Relaxed structures from a DFT study of interstitial H near the interface of Si4O5N2 on Si(001)

They can include metastable forms and reference structures, such as a clean host or a free molecule. Learned potentials proposed many of the starting structures, and made any amorphous part.

A periodic cell (H13N44O108Si308, charge -1), relaxed in HSE06:
473
Lattice="11.5491 11.5491 0 -11.5491 11.5491 0 -0.5436 -0.5228 28.8671" pbc="T T T"
O -0.637 7.297 0.146
O -0.647 18.818 0.162
O -11.155 11.343 0.335
O 0.456 11.327 0.289
O -8.242 11.313 0.35
O 3.326 11.325 0.365
Si -1.187 11.408 0.452
Si 10.302 11.402 0.533
Si -2.317 15.343 0.522
Si -2.248 3.823 0.578
O 5.165 6.032 0.619
Si -6.594 11.266 0.638
O 5.15 17.586 0.617
Si 2.203 3.566 0.668
Si -6.976 7.546 0.683
Si 4.58 7.537 0.69
Si 4.962 11.251 0.65
H -3.573 12.636 0.701
Si 2.188 15.087 0.678
Si -6.352 14.828 0.818
Si 5.179 14.839 0.842
Si -2.071 7.451 1.004
Si -2.085 18.957 1.012
Si 2.282 7.586 1.056
Si -9.697 11.347 1.144
Si 2.274 19.124 1.052
Si 1.867 11.36 1.153
Si -2.361 13.185 1.529
Si 9.564 13.328 1.835
O -5.989 8.082 1.861
O 5.566 8.075 1.868
Si -1.968 9.584 1.957
Si 1.792 17.059 2.05
Si -1.989 21.097 1.978
Si 1.805 5.522 2.052
Si -6.068 16.773 2.052
Si 5.467 16.791 2.055
Si -2.159 5.513 2.224
Si -6.066 13.015 2.152
Si 5.486 13.014 2.154
Si -9.712 13.379 2.244
Si -2.164 17.004 2.219
Si -5.996 9.675 2.297
Si 5.546 9.664 2.314
Si 1.796 13.378 2.279
Si 1.824 9.428 2.408
Si 1.825 20.969 2.403
Si -3.993 13.308 3.32
Si 7.585 13.272 3.276
Si -0.317 13.422 3.339
Si -0.193 1.858 3.424
Si -4.148 5.608 3.422
Si -0.143 5.56 3.441
Si 7.629 9.645 3.409
Si -3.909 9.667 3.389
Si -4.142 17.137 3.431
Si -0.151 17.076 3.447
Si 3.662 5.556 3.524
Si -0.206 9.472 3.537
Si 3.649 17.107 3.525
Si -0.204 20.991 3.533
Si -7.856 13.281 3.635
Si 3.686 13.275 3.635
Si -7.845 9.572 3.749
Si 3.698 9.568 3.761
Si -4.039 7.622 4.704
Si 7.509 7.598 4.712
Si 7.503 15.203 4.743
Si -0.185 7.506 4.819
Si 11.367 11.443 4.791
Si -3.964 11.494 4.833
Si -0.178 11.499 4.762
Si 7.587 11.483 4.829
Si -4.046 15.209 4.788
Si -0.189 19.027 4.819
Si -0.167 3.704 4.87
Si 3.708 7.512 4.887
Si -7.843 15.234 4.932
Si -0.151 15.202 4.858
Si 3.701 15.231 4.93
Si 3.705 19.066 4.883
Si -7.901 11.455 5.058
Si 3.64 11.455 5.064
Si -2.135 7.536 6.14
Si -2.133 19.075 6.145
Si -2.13 3.702 6.17
Si 1.752 3.686 6.246
Si 1.742 7.534 6.194
Si -5.899 7.558 6.186
Si 5.651 7.553 6.193
Si -5.886 11.423 6.23
Si -2.055 11.448 6.185
Si 5.659 11.428 6.227
Si 9.482 11.443 6.199
Si -5.904 15.231 6.243
Si 1.746 15.239 6.249
Si 5.649 15.223 6.221
Si -2.107 15.252 6.175
Si 1.741 19.079 6.193
Si -9.876 11.434 6.257
Si 1.656 11.435 6.25
Si -2.124 5.634 7.543
Si -2.096 9.488 7.506
Si 1.717 9.48 7.535
Si 9.45 9.476 7.512
Si 1.714 21.022 7.537
Si 1.728 1.78 7.616
Si -5.895 5.63 7.555
Si 1.75 5.631 7.585
Si -5.929 9.481 7.558
Si 5.624 9.482 7.555
Si -5.919 13.314 7.602
Si -2.089 13.341 7.573
Si 1.73 13.329 7.612
Si 5.631 13.318 7.598
Si 9.459 13.343 7.576
Si -5.902 17.181 7.571
Si -2.116 17.175 7.551
Si 1.758 17.179 7.589
Si -4.01 5.634 8.949
Si -0.19 5.636 8.928
Si 3.699 5.639 8.927
Si -7.897 9.495 8.873
Si -4.002 9.493 8.907
Si -0.185 9.488 8.901
Si 3.654 9.497 8.871
Si 7.545 9.491 8.911
Si -7.866 13.302 8.924
Si -4.005 13.308 8.945
Si 3.683 13.303 8.921
Si 7.541 13.309 8.946
Si -0.183 17.187 8.932
Si 3.708 17.188 8.922
Si -0.186 21.036 8.904
Si -0.181 1.782 8.961
Si -0.179 13.33 8.958
Si -4.006 17.181 8.953
Si -0.17 -0.16 10.312
Si -4.021 3.685 10.274
Si -0.169 3.7 10.293
Si -7.883 7.601 10.259
Si -4.012 7.587 10.278
Si -0.169 7.593 10.271
Si 3.662 7.603 10.259
Si 7.537 7.584 10.281
Si -7.886 11.381 10.285
Si -4.019 11.39 10.32
Si -0.169 11.39 10.31
Si 3.666 11.383 10.283
Si 7.53 11.39 10.321
Si -7.86 15.227 10.262
Si -4.021 15.231 10.275
Si -0.167 15.247 10.293
Si 3.691 15.228 10.259
Si -0.167 19.141 10.275
Si -2.106 3.648 11.613
Si 1.776 3.662 11.634
Si -2.082 7.612 11.625
Si -5.959 7.667 11.607
Si 5.588 7.665 11.607
Si -5.945 15.235 11.624
Si -2.104 15.196 11.613
Si 1.778 15.211 11.632
Si 5.604 15.236 11.624
Si -2.081 19.161 11.627
Si 1.749 7.566 11.654
Si -9.782 11.38 11.685
Si -5.978 11.391 11.66
Si -2.087 11.396 11.68
Si 1.768 11.381 11.684
Si 5.57 11.39 11.661
Si 9.461 11.396 11.682
Si 1.752 19.114 11.654
Si -2.061 5.619 12.834
Si -6.006 5.698 12.837
Si 5.543 5.697 12.838
Si -2.06 17.166 12.834
Si 1.761 5.593 12.958
Si -5.98 13.31 13.013
Si 5.569 13.311 13.013
Si 1.762 17.14 12.957
Si -2.101 1.765 13.051
Si 1.75 1.759 13.055
Si -9.744 9.465 13.079
Si -5.928 9.528 13.11
Si -2.097 9.498 13.073
Si 1.805 9.466 13.078
Si 5.62 9.527 13.11
Si 9.452 9.497 13.075
Si -2.1 13.314 13.05
Si 1.752 13.308 13.054
Si -4.028 5.777 14.027
Si -4.028 17.326 14.027
Si -0.208 5.444 14.242
Si -0.207 16.992 14.242
Si 3.701 5.675 14.298
Si 3.701 17.224 14.298
Si -0.18 1.714 14.434
Si -0.149 9.422 14.396
Si -4.063 13.278 14.374
Si -0.179 13.262 14.434
Si 7.485 13.278 14.375
Si -7.872 13.364 14.429
Si 3.678 13.364 14.429
Si -0.149 20.971 14.397
Si -7.833 9.461 14.522
Si 3.716 9.46 14.522
Si -3.989 9.629 14.511
Si 7.559 9.628 14.513
Si -4.218 3.865 15.274
Si -4.217 15.415 15.274
Si -0.121 7.365 15.525
Si -0.121 18.913 15.525
Si -4.014 7.545 15.575
Si -4.014 19.092 15.576
Si 3.609 3.812 15.734
Si 3.608 15.362 15.735
Si -0.266 3.62 15.825
Si -11.735 11.319 15.803
Si -0.185 11.318 15.803
Si -7.817 11.452 15.809
Si 3.733 11.452 15.81
Si -0.265 15.168 15.825
Si -7.806 7.47 15.862
Si 3.744 7.469 15.862
Si -3.93 11.54 16.052
Si 7.618 11.541 16.055
Si -2.485 3.864 16.74
Si -2.483 15.412 16.741
Si -2.063 7.08 16.766
Si -5.927 15.995 16.783
Si 5.621 15.997 16.782
Si -2.062 18.625 16.766
Si -5.76 6.797 16.936
Si 5.789 6.795 16.937
Si 1.696 6.876 16.915
Si 1.696 18.424 16.916
Si -9.804 11.74 17.014
Si 1.746 11.742 17.014
H -9.822 13.24 17.009
H 1.727 13.241 17.008
Si 1.702 4.372 17.052
Si 1.702 15.922 17.054
Si -5.977 11.514 17.307
Si 5.571 11.515 17.31
N -2.261 5.429 17.41
N -2.258 16.976 17.414
Si -1.873 11.512 17.468
Si 9.676 11.514 17.469
O -3.257 2.759 17.761
O -3.255 14.305 17.759
O 1.394 7.835 18.221
O -6.194 10.12 18.206
O 5.353 10.121 18.209
O 1.392 19.381 18.224
O -5.512 15.497 18.327
O 6.034 15.5 18.327
N -1.792 7.637 18.404
O -2.084 10.233 18.444
O 9.468 10.233 18.443
N -5.909 12.898 18.421
N 5.639 12.899 18.424
N -1.792 19.185 18.402
O -1.314 1.113 18.535
O 1.98 3.71 18.538
O -5.253 6.979 18.491
O 6.296 6.976 18.493
O -1.31 12.661 18.53
O 1.979 15.263 18.542
Si -4.653 14.145 18.591
Si 6.893 14.149 18.593
Si -1.857 6.014 18.944
Si -1.855 17.564 18.947
Si -2.167 8.942 19.412
Si -9.707 11.501 19.351
Si 1.841 11.502 19.35
Si -2.167 20.49 19.409
O -0.426 5.454 19.456
Si -7.124 9.948 19.549
O -0.426 17.008 19.466
O -8.131 8.674 19.564
O 3.416 8.674 19.569
Si 4.423 9.949 19.553
N -7.993 11.452 19.606
N 3.555 11.453 19.61
Si 1.81 8.374 19.679
Si 1.813 19.922 19.68
Si -7.014 12.875 19.786
Si 4.532 12.877 19.789
N 1.041 1.49 19.939
Si -4.411 7.07 19.876
N 1.042 13.042 19.939
Si -4.411 18.621 19.878
Si -0.683 1.316 20.035
Si 1.918 3.042 20.017
N -3.751 8.672 20.013
N 7.797 8.675 20.009
N -10.359 9.99 20.04
N 1.187 9.992 20.037
Si -0.682 12.868 20.031
Si 1.917 14.594 20.021
N -3.069 5.931 20.122
O -4.147 13.856 20.091
O 7.398 13.865 20.095
N -3.067 17.488 20.127
N -8.074 14.072 20.565
N 3.475 14.075 20.569
O 1.35 7.105 20.67
O -1.173 9.032 20.743
O 1.355 18.657 20.675
O -1.173 20.576 20.74
Si 0.437 5.707 20.81
O -6.14 9.713 20.806
O 5.41 9.714 20.809
O -3.996 11.246 20.83
O 7.55 11.251 20.816
Si 0.438 17.261 20.82
O -1.403 2.48 20.909
H -5.415 6.845 20.919
H 6.135 6.849 20.922
O -0.934 11.539 20.902
O 10.616 11.535 20.904
O -1.405 14.036 20.898
O 1.318 4.3 20.955
O 1.317 15.852 20.962
Si -4.539 9.742 21.075
Si 7.012 9.747 21.07
Si -0.094 10.192 21.171
Si -4.506 12.738 21.229
Si 7.039 12.74 21.227
Si -0.095 21.735 21.171
N -6.186 12.719 21.332
N 5.36 12.718 21.335
Si -2.545 5.648 21.729
Si -2.539 17.208 21.735
N -0.809 5.869 22.021
N -0.804 17.436 22.034
H -8.645 12.06 22.075
H 2.897 12.069 22.083
Si -7.675 13.157 22.067
Si 3.873 13.161 22.072
O -2.92 4.153 22.213
O -2.913 15.71 22.209
Si -2.302 2.668 22.27
Si -2.298 14.224 22.262
O -3.565 13.22 22.448
O 7.98 13.211 22.45
O -3.476 6.686 22.554
O -4.251 9.255 22.603
O 7.311 9.269 22.6
O -3.472 18.246 22.557
O -11.008 10.353 22.662
O 0.552 10.369 22.657
Si -4.342 7.806 23.322
Si 7.215 7.821 23.323
O -5.929 7.427 23.376
O 5.626 7.451 23.373
O -1.402 2.439 23.581
O -7.605 13.585 23.637
O 3.952 13.588 23.643
O -1.386 13.996 23.565
H 1.216 4.691 23.744
Si -0.599 6.157 23.711
H 1.226 16.269 23.745
Si -0.604 17.716 23.728
O -0.734 7.742 24.045
O -0.762 19.297 24.089
Si -10.552 10.879 24.156
Si 1.009 10.891 24.153
N 0.841 5.446 24.302
O 3.222 8.105 24.346
H -4.487 15.924 24.347
N 0.839 17.005 24.318
H -4.485 4.368 24.352
O -1.922 5.549 24.446
O -8.331 8.078 24.352
O -9.056 11.494 24.355
O 2.512 11.491 24.365
O -1.929 17.093 24.446
O 0.029 0.536 24.605
O 0.053 12.105 24.601
Si -6.85 7.507 24.706
Si 4.7 7.527 24.698
N -3.74 7.742 24.923
Si -7.972 12.581 24.908
Si 3.583 12.591 24.918
Si -1.067 13.209 24.939
N -3.734 19.305 24.925
Si -1.071 1.656 24.953
N 0.875 9.487 25.118
N 0.873 21.027 25.127
N -4.447 4.945 25.178
N -4.46 16.515 25.163
Si -3.181 6.088 25.319
Si -0.648 8.752 25.315
O -1.78 9.896 25.346
Si -3.184 17.643 25.317
O -6.945 6.023 25.385
O 4.589 6.04 25.367
O -6.656 11.78 25.398
O 4.907 11.814 25.43
Si -0.648 20.299 25.365
O 9.783 9.904 25.473
Si -9.362 8.489 25.555
Si 2.187 8.5 25.55
O -2.341 12.448 25.579
O 9.211 12.459 25.629
N -6.188 8.617 25.84
N 5.366 8.624 25.844
O -0.532 2.763 25.987
Si 1.328 5.54 25.956
Si -4.507 8.827 26.046
N -4.281 10.546 26.029
N 7.266 10.554 26.047
O -0.551 14.309 25.989
Si 1.331 17.084 25.974
Si 7.048 8.833 26.053
O -8.506 13.499 26.127
O 3.037 13.508 26.131
Si -5.818 5.141 26.183
O 1.789 7.069 26.198
Si -2.638 10.985 26.209
Si -5.832 16.709 26.166
O 1.794 18.612 26.219
Si 8.896 11.009 26.278
O 2.451 4.458 26.381
O 2.466 16.013 26.397
Si -5.63 11.47 26.64
O -0.683 7.91 26.688
O -8.605 9.364 26.668
O 2.945 9.36 26.674
Si 5.918 11.466 26.67
O -0.661 19.447 26.731
N -6.479 15.247 26.787
N 5.09 15.224 26.812
N -2.688 6.158 26.939
N -2.688 17.71 26.936
N -0.016 5.25 26.997
Si -8.159 14.841 27.01
Si 3.395 14.837 27.028
N -0.015 16.785 27.009
Si -7.109 9.109 27.192
Si 4.44 9.1 27.199
O -5.1 12.886 27.21
O 6.463 12.848 27.314
Si -0.405 3.61 27.353
O -5.253 6.026 27.43
Si -1.1 6.515 27.413
Si -0.412 15.143 27.362
O -5.267 17.607 27.403
Si -1.1 18.045 27.428
O -4.106 8.373 27.556
O 7.457 8.379 27.562
O -2.216 10.909 27.762
N 5.09 10.537 27.897
N -6.466 10.556 27.879
O 9.222 11.006 27.868
Si -5.486 14.315 27.897
Si 6.063 14.3 27.95
Si -3.927 18.341 27.949
Si -3.922 6.793 27.953
O 0.712 2.855 28.227
O 0.714 14.386 28.221
O -1.683 3.569 28.304
O -7.184 7.909 28.254
O 4.366 7.902 28.261
O -1.682 15.11 28.319
O -4.147 15.066 28.394
O -4.131 3.422 28.514
H 1.224 7.285 28.561
H 1.209 18.835 28.563
N -8.363 14.544 28.727
N 3.179 14.535 28.74
